Relaxed structures: P4/mbm Nb3B2(100) on I41/amd YSi2(001)

4 cells of Nb3B2(100) on 5 of YSi2(001), with [012] along [2-10]; the film is strained by +0.9% and −5.0% in the plane and +1.4% along its normal. The learned potential PET-MAD placed the film on the substrate, for up to three pairs of terminations. DFT then relaxed up to 6 Å on each side of the interface, with the rest of the substrate held and the rest of the film rigid, and the same atoms of each slab alone.

The interface (32 B, 48 Nb, 40 Si and 20 Y atoms), relaxed in r2SCAN+rVV10:
140
Lattice="3.9527 7.9054 0 -7.9054 3.9527 0 0 0 40.32" pbc="T T F"
Si -5.926 3.947 7.153
Si -1.973 3.947 7.153
Si -5.926 7.899 7.153
Si -1.973 7.9 7.153
Si 1.979 7.9 7.153
Y -3.948 1.973 8.249
Y 0.004 1.974 8.249
Y -3.948 5.926 8.249
Y 0.004 5.926 8.249
Y -3.948 9.879 8.249
Si -5.926 3.949 9.441
Si -1.973 3.949 9.441
Si -5.926 7.902 9.441
Si -1.973 7.902 9.441
Si 1.98 7.902 9.441
Si -1.973 1.973 10.69
Si -5.926 5.926 10.69
Si -1.973 5.926 10.69
Si 1.98 5.926 10.69
Si -1.973 9.879 10.69
Y -3.953 3.951 11.881
Y 0 3.952 11.881
Y -3.953 7.904 11.881
Y 0 7.904 11.881
Y 3.953 7.904 11.881
Si -1.976 1.976 12.998
Si -5.929 5.929 12.998
Si -1.976 5.929 12.998
Si 1.976 5.929 12.998
Si -1.976 9.882 12.998
Si -3.953 1.976 14.25
Si 0 1.976 14.25
Si -3.953 5.929 14.25
Si 0 5.929 14.25
Si -3.953 9.882 14.25
Y -5.912 3.952 15.32
Y 1.974 3.959 15.347
Y -1.992 7.9 15.332
Y 1.943 7.914 15.338
Y -1.968 3.959 15.402
Si 0.044 1.864 16.542
Si -3.969 6.048 16.628
Si 0.026 6.005 16.575
Si -0.129 9.886 16.57
Si -3.889 9.079 17.23
Si -3.899 11.511 17.579
Si 0.062 3.926 17.718
Si -3.953 3.97 17.798
Si -0.109 7.973 17.886
Y -1.904 1.939 18.568
Y -5.97 5.93 18.812
Y -1.931 5.892 18.774
Y 1.766 6.077 18.926
Si -3.959 8.154 19.407
Y -1.716 10.084 19.416
Si -0.015 0.012 19.947
Si -0.167 3.997 20.144
Si -0.352 7.842 20.703
Si -4.657 4.644 21.089
Si -5.772 7.816 21.112
Nb -1.717 0.92 21.537
Nb -2.315 3.755 21.497
Nb -3.263 6.869 21.46
Nb -4.251 9.831 21.547
B -5.512 6.101 22.321
B -4.524 3.102 22.406
B 1.455 5.174 22.47
B 0.371 8.029 22.584
Nb 0.132 3.019 22.72
Nb -6.8 4.047 22.655
Nb -0.854 5.97 22.684
Nb -1.83 8.963 22.78
Nb -4.735 7.979 23.646
Nb -2.815 2.077 23.712
Nb -3.778 5.035 23.652
Nb 2.163 7.007 23.673
B -0.626 1.148 24.027
B -1.614 4.111 24.025
B -2.561 7.057 24.036
B -3.572 10.036 24.04
Nb -5.237 2.905 24.742
Nb 0.699 4.877 24.743
Nb -6.213 5.862 24.725
Nb -0.292 7.822 24.794
B -2.868 3.696 25.424
B -3.848 6.647 25.414
B 2.083 8.627 25.438
B -4.837 9.613 25.417
Nb -0.68 2.766 25.859
Nb -1.68 5.724 25.864
Nb -2.668 8.695 25.867
Nb -3.646 11.665 25.855
Nb -4.645 4.742 26.748
Nb -5.627 7.705 26.745
Nb 1.292 6.713 26.755
Nb 0.3 9.687 26.757
B 0.089 4.668 27.231
B -6.829 5.656 27.231
B -0.9 7.633 27.231
B -1.888 10.597 27.231
Nb -1.267 0.926 27.891
Nb -2.255 3.891 27.891
Nb -3.243 6.856 27.891
Nb -4.232 9.82 27.891
B -4.596 3.111 28.523
B 1.333 5.087 28.523
B -5.584 6.075 28.523
B 0.345 8.052 28.523
Nb 0.126 3.037 29.018
Nb -6.791 4.025 29.018
Nb -0.862 6.001 29.018
Nb -1.85 8.966 29.018
Nb -2.817 2.056 29.869
Nb -3.805 5.02 29.869
Nb 2.124 6.997 29.869
Nb -4.794 7.985 29.869
B -0.649 1.132 30.397
B -1.638 4.097 30.397
B -2.626 7.061 30.397
B -3.614 10.026 30.397
Nb -5.229 2.897 30.973
Nb 0.7 4.873 30.973
Nb -6.217 5.861 30.973
Nb -0.288 7.838 30.973
B -2.924 3.667 31.636
B -3.912 6.632 31.636
B 2.017 8.608 31.636
B -4.9 9.596 31.636
Nb -0.75 2.746 32.212
Nb -1.738 5.711 32.212
Nb -2.726 8.675 32.212
Nb -3.715 11.64 32.212
Nb -4.723 4.714 32.975
Nb 1.206 6.691 32.975
Nb -5.711 7.679 32.975
Nb 0.218 9.655 32.975
B 0.136 4.689 33.197
B -6.782 5.677 33.197
B -0.853 7.653 33.197
B -1.841 10.618 33.197

The strained slab of P4/mbm Nb3B2(100) alone (32 B and 48 Nb atoms), relaxed in r2SCAN+rVV10:
80
Lattice="3.9527 7.9054 0 -7.9054 3.9527 0 0 0 25.6" pbc="T T F"
Nb -1.4 0.912 7.001
Nb -2.413 3.868 6.996
Nb -3.375 6.84 7.001
Nb -4.388 9.794 6.996
B -4.518 3.166 7.837
B 1.412 5.142 7.837
B -5.505 6.13 7.837
B 0.425 8.107 7.838
Nb 0.192 3.089 8.073
Nb -6.726 4.076 8.073
Nb -0.796 6.053 8.074
Nb -1.784 9.018 8.073
Nb -2.765 2.102 9.01
Nb -3.754 5.068 9.011
Nb 2.176 7.044 9.01
Nb -4.742 8.031 9.01
B -0.585 1.182 9.381
B -1.575 4.146 9.381
B -2.562 7.111 9.381
B -3.551 10.075 9.381
Nb -5.226 2.93 10.128
Nb 0.704 4.906 10.128
Nb -6.214 5.894 10.129
Nb -0.284 7.87 10.129
B -2.86 3.718 10.797
B -3.848 6.683 10.797
B 2.081 8.659 10.797
B -4.836 9.647 10.796
Nb -0.681 2.797 11.227
Nb -1.67 5.762 11.227
Nb -2.658 8.726 11.227
Nb -3.646 11.691 11.227
Nb -4.633 4.774 12.117
Nb 1.296 6.75 12.117
Nb -5.622 7.739 12.117
Nb 0.308 9.715 12.117
B 0.102 4.703 12.601
B -6.815 5.691 12.601
B -0.886 7.668 12.601
B -1.874 10.632 12.601
Nb -1.254 0.961 13.261
Nb -2.242 3.926 13.261
Nb -3.23 6.891 13.261
Nb -4.218 9.855 13.261
B -4.583 3.146 13.893
B 1.347 5.122 13.893
B -5.571 6.11 13.893
B 0.358 8.086 13.893
Nb 0.14 3.071 14.389
Nb -6.778 4.06 14.389
Nb -0.849 6.036 14.389
Nb -1.837 9.001 14.389
Nb -2.804 2.091 15.24
Nb -3.792 5.055 15.24
Nb 2.137 7.031 15.24
Nb -4.78 8.02 15.24
B -0.636 1.167 15.768
B -1.624 4.132 15.768
B -2.612 7.096 15.768
B -3.6 10.061 15.768
Nb -5.216 2.932 16.344
Nb 0.713 4.908 16.344
Nb -6.204 5.896 16.344
Nb -0.275 7.873 16.344
B -2.91 3.702 17.007
B -3.898 6.667 17.007
B 2.031 8.643 17.007
B -4.887 9.631 17.007
Nb -0.737 2.781 17.582
Nb -1.725 5.746 17.582
Nb -2.713 8.71 17.582
Nb -3.701 11.675 17.582
Nb -4.71 4.749 18.346
Nb 1.219 6.726 18.346
Nb -5.698 7.714 18.346
Nb 0.231 9.69 18.346
B 0.149 4.724 18.568
B -6.768 5.712 18.568
B -0.839 7.688 18.568
B -1.827 10.653 18.568

The interface (32 B, 48 Nb, 40 Si and 20 Y atoms), relaxed in r2SCAN+rVV10:
140
Lattice="3.9527 7.9054 0 -7.9054 3.9527 0 0 0 40.32" pbc="T T F"
Si -5.926 3.947 7.24
Si -1.973 3.947 7.24
Si -5.926 7.899 7.24
Si -1.973 7.9 7.24
Si 1.979 7.9 7.24
Y -3.948 1.973 8.336
Y 0.004 1.974 8.336
Y -3.948 5.926 8.336
Y 0.004 5.926 8.336
Y -3.948 9.879 8.336
Si -5.926 3.949 9.528
Si -1.973 3.949 9.528
Si -5.926 7.902 9.528
Si -1.973 7.902 9.528
Si 1.98 7.902 9.528
Si -1.973 1.973 10.777
Si -5.926 5.926 10.777
Si -1.973 5.926 10.777
Si 1.98 5.926 10.777
Si -1.973 9.879 10.777
Y -3.953 3.951 11.968
Y 0 3.952 11.968
Y -3.953 7.904 11.968
Y 0 7.904 11.968
Y 3.953 7.904 11.968
Si -1.976 1.976 13.086
Si -5.929 5.929 13.086
Si -1.976 5.929 13.086
Si 1.976 5.929 13.086
Si -1.976 9.882 13.086
Si -3.953 1.976 14.337
Si 0 1.976 14.337
Si -3.953 5.929 14.337
Si 0 5.929 14.337
Si -3.953 9.882 14.337
Y -5.917 3.929 15.365
Y -1.955 3.958 15.446
Y 1.949 3.974 15.373
Y -1.934 7.916 15.397
Y 1.984 7.918 15.453
Si 0.203 2.023 16.641
Si -3.974 9.745 16.64
Si -0.024 5.898 16.656
Si -3.905 2.298 16.793
Si -4.152 5.057 17.326
Si -4.033 7.487 17.527
Si -7.718 3.914 17.709
Si 0.025 7.955 17.753
Si 0.164 3.914 17.989
Y -1.749 1.859 18.768
Y -1.994 9.782 18.765
Y -1.875 5.962 18.924
Y 1.967 6.039 18.855
Si -3.764 3.735 19.287
Si -3.944 7.972 19.761
Si -3.851 11.634 20.031
Y -5.891 5.889 20.196
Si -0.053 4.143 20.372
Si 0.163 7.793 21.145
Si -4.855 2.93 21.246
Nb -2.392 3.725 21.62
Nb -4.415 9.583 21.724
Nb -1.408 0.725 21.773
Nb -3.361 6.656 21.835
B 0.511 9.603 22.204
B -4.468 4.692 22.262
B 1.501 6.622 22.253
B -5.4 7.586 22.337
Nb -0.837 5.842 22.627
Nb -1.848 8.806 22.629
Nb 0.135 2.885 22.686
Nb -6.789 3.852 22.674
B -2.208 2.134 23.466
B -3.197 5.04 23.494
B 2.732 7.055 23.493
B -4.167 8.036 23.527
Nb -4.426 3.005 23.941
Nb 1.501 4.989 23.919
Nb -5.428 5.956 23.934
Nb 0.5 7.956 23.936
Nb -0.452 1.05 24.768
Nb -1.424 4.007 24.764
Nb -2.42 6.962 24.783
Nb -3.418 9.936 24.769
B 0.737 3.085 25.235
B -6.19 4.067 25.23
B -0.255 6.048 25.223
B -1.256 9.008 25.222
Nb -2.842 1.894 25.921
Nb -3.829 4.856 25.926
Nb 2.098 6.833 25.919
Nb -4.817 7.821 25.929
B -0.51 2.671 26.559
B -1.495 5.63 26.563
B -2.489 8.598 26.567
B -3.478 11.562 26.563
Nb -5.234 2.743 27.037
Nb 0.696 4.719 27.037
Nb -6.222 5.707 27.037
Nb -0.293 7.684 27.037
Nb -1.279 0.765 27.928
Nb -2.267 3.73 27.928
Nb -3.255 6.694 27.928
Nb -4.243 9.659 27.928
B -4.449 4.651 28.39
B 1.481 6.628 28.39
B -5.437 7.616 28.39
B 0.492 9.592 28.39
Nb 0.136 2.885 29.033
Nb -6.781 3.873 29.033
Nb -0.852 5.849 29.033
Nb -1.84 8.814 29.033
B -2.216 2.102 29.705
B -3.204 5.066 29.705
B 2.725 7.043 29.705
B -4.192 8.031 29.705
Nb -4.377 3.027 30.159
Nb 1.552 5.004 30.159
Nb -5.365 5.992 30.159
Nb 0.564 7.968 30.159
Nb -0.439 1.046 31.011
Nb -1.427 4.01 31.011
Nb -2.416 6.975 31.011
Nb -3.404 9.939 31.011
B 0.828 3.115 31.442
B -6.089 4.103 31.442
B -0.16 6.079 31.442
B -1.148 9.044 31.442
Nb -2.816 1.9 32.307
Nb -3.804 4.865 32.307
Nb 2.125 6.841 32.307
Nb -4.792 7.829 32.307
B -0.403 2.705 32.633
B -7.321 3.694 32.633
B -1.392 5.67 32.633
B -2.38 8.635 32.633
Nb 0.542 4.666 33.152
Nb -6.376 5.654 33.152
Nb -0.447 7.631 33.152
Nb -1.435 10.595 33.152

The strained slab of P4/mbm Nb3B2(100) alone (32 B and 48 Nb atoms), relaxed in r2SCAN+rVV10:
80
Lattice="3.9527 7.9054 0 -7.9054 3.9527 0 0 0 25.6" pbc="T T F"
Nb -1.407 0.73 7.119
Nb -2.395 3.695 7.119
Nb -3.383 6.659 7.119
Nb -4.371 9.624 7.119
B -3.348 1.73 7.621
B -4.336 4.695 7.621
B 1.593 6.671 7.621
B -5.324 7.659 7.621
Nb 0.178 2.905 7.974
Nb -6.739 3.893 7.974
Nb -0.81 5.87 7.974
Nb -1.799 8.834 7.974
B -2.126 2.137 8.835
B -3.114 5.102 8.835
B 2.815 7.078 8.835
B -4.102 8.066 8.835
Nb -4.413 3.022 9.233
Nb 1.516 4.998 9.233
Nb -5.401 5.987 9.233
Nb 0.528 7.963 9.233
Nb -0.418 1.06 10.093
Nb -1.406 4.024 10.093
Nb -2.395 6.989 10.093
Nb -3.383 9.953 10.093
B 0.753 3.097 10.552
B -6.164 4.085 10.552
B -0.235 6.062 10.552
B -1.224 9.026 10.552
Nb -2.83 1.902 11.237
Nb -3.819 4.867 11.237
Nb 2.11 6.843 11.237
Nb -4.807 7.831 11.237
B -0.495 2.681 11.883
B -1.483 5.645 11.883
B -2.472 8.61 11.883
B -3.46 11.574 11.883
Nb -5.223 2.753 12.356
Nb 0.706 4.729 12.356
Nb -6.211 5.717 12.356
Nb -0.282 7.694 12.356
Nb -1.268 0.775 13.247
Nb -2.256 3.739 13.247
Nb -3.244 6.704 13.247
Nb -4.232 9.668 13.247
B -4.438 4.661 13.709
B 1.492 6.637 13.709
B -5.426 7.625 13.709
B 0.503 9.602 13.709
Nb 0.147 2.895 14.351
Nb -6.77 3.883 14.351
Nb -0.841 5.859 14.351
Nb -1.829 8.824 14.351
B -2.205 2.111 15.024
B -3.193 5.076 15.024
B 2.736 7.052 15.024
B -4.181 8.04 15.024
Nb -4.366 3.037 15.478
Nb 1.563 5.013 15.478
Nb -5.354 6.002 15.478
Nb 0.575 7.978 15.478
Nb -0.428 1.055 16.33
Nb -1.417 4.02 16.33
Nb -2.405 6.984 16.33
Nb -3.393 9.949 16.33
B 0.839 3.125 16.761
B -6.078 4.113 16.761
B -0.149 6.089 16.761
B -1.137 9.054 16.761
Nb -2.805 1.91 17.626
Nb -3.793 4.875 17.626
Nb 2.136 6.851 17.626
Nb -4.782 7.839 17.626
B -0.393 2.715 17.951
B -7.31 3.703 17.951
B -1.381 5.68 17.951
B -2.369 8.644 17.951
Nb -5.377 2.7 18.471
Nb 0.553 4.676 18.471
Nb -6.365 5.664 18.471
Nb -0.436 7.641 18.471

The interface (32 B, 48 Nb, 40 Si and 20 Y atoms), relaxed in r2SCAN+rVV10:
140
Lattice="3.9527 7.9054 0 -7.9054 3.9527 0 0 0 40.32" pbc="T T F"
Si -5.926 3.947 7.241
Si -1.973 3.947 7.241
Si -5.926 7.899 7.241
Si -1.973 7.9 7.241
Si 1.979 7.9 7.241
Y -3.948 1.973 8.337
Y 0.004 1.974 8.337
Y -3.948 5.926 8.337
Y 0.004 5.926 8.337
Y -3.948 9.879 8.337
Si -5.926 3.949 9.529
Si -1.973 3.949 9.529
Si -5.926 7.902 9.529
Si -1.973 7.902 9.529
Si 1.98 7.902 9.529
Si -1.973 1.973 10.778
Si -5.926 5.926 10.778
Si -1.973 5.926 10.778
Si 1.98 5.926 10.778
Si -1.973 9.879 10.778
Y -3.953 3.951 11.969
Y 0 3.952 11.969
Y -3.953 7.904 11.969
Y 0 7.904 11.969
Y 3.953 7.904 11.969
Si -1.976 1.976 13.087
Si -5.929 5.929 13.087
Si -1.976 5.929 13.087
Si 1.976 5.929 13.087
Si -1.976 9.882 13.087
Si -3.953 1.976 14.339
Si 0 1.976 14.339
Si -3.953 5.929 14.339
Si 0 5.929 14.339
Si -3.953 9.882 14.339
Y -5.984 3.95 15.384
Y -1.969 3.981 15.429
Y 1.973 7.915 15.412
Y -5.926 7.888 15.458
Y -1.981 7.903 15.468
Si -0.068 2.113 16.638
Si 0.043 5.926 16.661
Si -3.994 9.787 16.656
Si -4.011 5.61 16.768
Si -4.002 2.457 16.918
Si -0.009 0.03 17.62
Si -0.007 8.066 17.72
Si -3.994 7.784 17.838
Si -0.052 3.973 18.034
Y -1.892 5.957 18.782
Y -6.04 6.015 18.944
Y 1.946 5.97 18.924
Y -1.989 1.919 19.039
Y -2.144 9.873 18.986
Si -4.032 4.037 19.167
Si -7.826 4.055 19.892
Si -0.392 7.979 20.095
Si -3.9 7.496 20.236
Si -0.697 3.876 20.813
Si -3.92 2.679 21.025
B -0.095 1.618 21.311
B -2.089 7.397 21.255
B -5.053 6.39 21.488
B 0.921 8.482 21.477
Nb -3.027 5.153 21.648
Nb -5.947 4.19 21.7
Nb 0.009 6.162 21.803
Nb 2.911 7.168 21.889
Nb -2.012 2.307 22.648
Nb -4.048 8.338 22.631
Nb 0.992 3.33 22.658
Nb -1.123 9.178 22.682
B -4.083 3.478 23.118
B -1.108 4.47 23.108
B 1.851 5.484 23.194
B -3.09 10.443 23.172
Nb 0.116 0.892 23.731
Nb -1.9 6.777 23.698
Nb -4.827 5.809 23.763
Nb 1.069 7.799 23.793
B -3.658 2.219 24.413
B -0.663 3.216 24.406
B -5.622 8.166 24.443
B -2.678 9.145 24.439
Nb -5.69 3.417 24.898
Nb -2.731 4.404 24.873
Nb 0.225 5.396 24.914
Nb 3.196 6.399 24.934
Nb -1.745 1.454 25.764
Nb -6.686 6.387 25.769
Nb -3.722 7.382 25.757
Nb -0.764 8.356 25.765
B -7.599 4.207 26.233
B -4.633 5.186 26.231
B -1.682 6.175 26.222
B 1.286 7.166 26.241
Nb -3.856 2.84 26.908
Nb -0.891 3.828 26.908
Nb 2.073 4.817 26.908
Nb -2.868 9.758 26.908
B -0.113 1.485 27.567
B -5.054 6.425 27.567
B -2.09 7.414 27.567
B 0.875 8.402 27.567
Nb -5.972 4.249 28.015
Nb -3.007 5.237 28.015
Nb -0.043 6.225 28.015
Nb 2.922 7.213 28.015
Nb -2.018 2.27 28.91
Nb 0.946 3.258 28.91
Nb -3.994 8.199 28.91
Nb -1.03 9.187 28.91
B -4.059 3.452 29.348
B -1.095 4.44 29.348
B 1.87 5.428 29.348
B -3.071 10.369 29.348
Nb 0.095 0.87 30.035
Nb -4.846 5.811 30.035
Nb -1.881 6.799 30.035
Nb 1.083 7.788 30.035
B -3.631 2.17 30.737
B -0.667 3.158 30.737
B -5.608 8.099 30.737
B -2.643 9.087 30.737
Nb -5.673 3.353 31.121
Nb -2.709 4.341 31.121
Nb 0.256 5.33 31.121
Nb -4.685 10.271 31.121
Nb -1.722 1.384 32.031
Nb -6.663 6.325 32.031
Nb -3.699 7.313 32.031
Nb -0.734 8.302 32.031
B -7.573 4.102 32.292
B -4.608 5.09 32.292
B -1.644 6.079 32.292
B 1.321 7.067 32.292
Nb -3.904 3.003 33.132
Nb -0.939 3.991 33.132
Nb 2.025 4.979 33.132
Nb -2.916 9.92 33.132

The strained slab of P4/mbm Nb3B2(100) alone (32 B and 48 Nb atoms), relaxed in r2SCAN+rVV10:
80
Lattice="3.9527 7.9054 0 -7.9054 3.9527 0 0 0 25.6" pbc="T T F"
B -0.145 1.524 6.992
B -5.086 6.465 6.992
B -2.121 7.453 6.992
B 0.843 8.441 6.992
Nb -6.044 4.401 7.236
Nb -3.08 5.389 7.236
Nb -0.115 6.377 7.236
Nb 2.849 7.365 7.235
Nb -2.08 2.389 7.99
Nb 0.884 3.377 7.99
Nb -4.056 8.318 7.99
Nb -1.092 9.306 7.99
B -4.124 3.58 8.542
B -1.159 4.568 8.542
B 1.805 5.556 8.542
B -3.136 10.497 8.542
Nb 0.057 0.92 9.227
Nb -4.884 5.861 9.227
Nb -1.92 6.849 9.227
Nb 1.045 7.837 9.227
B -3.689 2.275 9.799
B -0.725 3.263 9.799
B -5.665 8.204 9.799
B -2.701 9.192 9.799
Nb -5.725 3.442 10.335
Nb -2.76 4.43 10.335
Nb 0.204 5.418 10.335
Nb 3.169 6.406 10.335
Nb -1.787 1.508 11.187
Nb 1.178 2.496 11.187
Nb -3.763 7.437 11.187
Nb -0.798 8.425 11.187
B -7.639 4.244 11.672
B -4.675 5.232 11.672
B -1.71 6.221 11.672
B 1.255 7.209 11.672
Nb -3.894 2.891 12.341
Nb -0.929 3.879 12.341
Nb 2.035 4.868 12.341
Nb -2.905 9.809 12.341
B -0.151 1.536 13
B -5.092 6.476 13
B -2.128 7.465 13
B 0.837 8.453 13
Nb -6.01 4.3 13.448
Nb -3.045 5.288 13.448
Nb -0.081 6.276 13.448
Nb 2.884 7.264 13.448
Nb -2.056 2.321 14.343
Nb 0.908 3.309 14.343
Nb -4.032 8.25 14.343
Nb -1.068 9.238 14.343
B -4.098 3.503 14.781
B -1.133 4.491 14.781
B 1.832 5.479 14.781
B -3.109 10.42 14.781
Nb 0.057 0.921 15.468
Nb -4.883 5.862 15.468
Nb -1.919 6.85 15.468
Nb 1.046 7.839 15.468
B -3.669 2.22 16.17
B -0.705 3.209 16.17
B -5.646 8.15 16.17
B -2.681 9.138 16.17
Nb -5.711 3.404 16.554
Nb -2.747 4.392 16.554
Nb 0.218 5.381 16.554
Nb 3.182 6.369 16.554
Nb -1.76 1.435 17.464
Nb 1.204 2.424 17.464
Nb -3.737 7.364 17.464
Nb -0.772 8.353 17.464
B -7.611 4.153 17.725
B -4.646 5.141 17.725
B -1.682 6.13 17.725
B 1.283 7.118 17.725
Nb -3.942 3.054 18.565
Nb -0.977 4.042 18.565
Nb 1.987 5.03 18.565
Nb -2.954 9.971 18.565
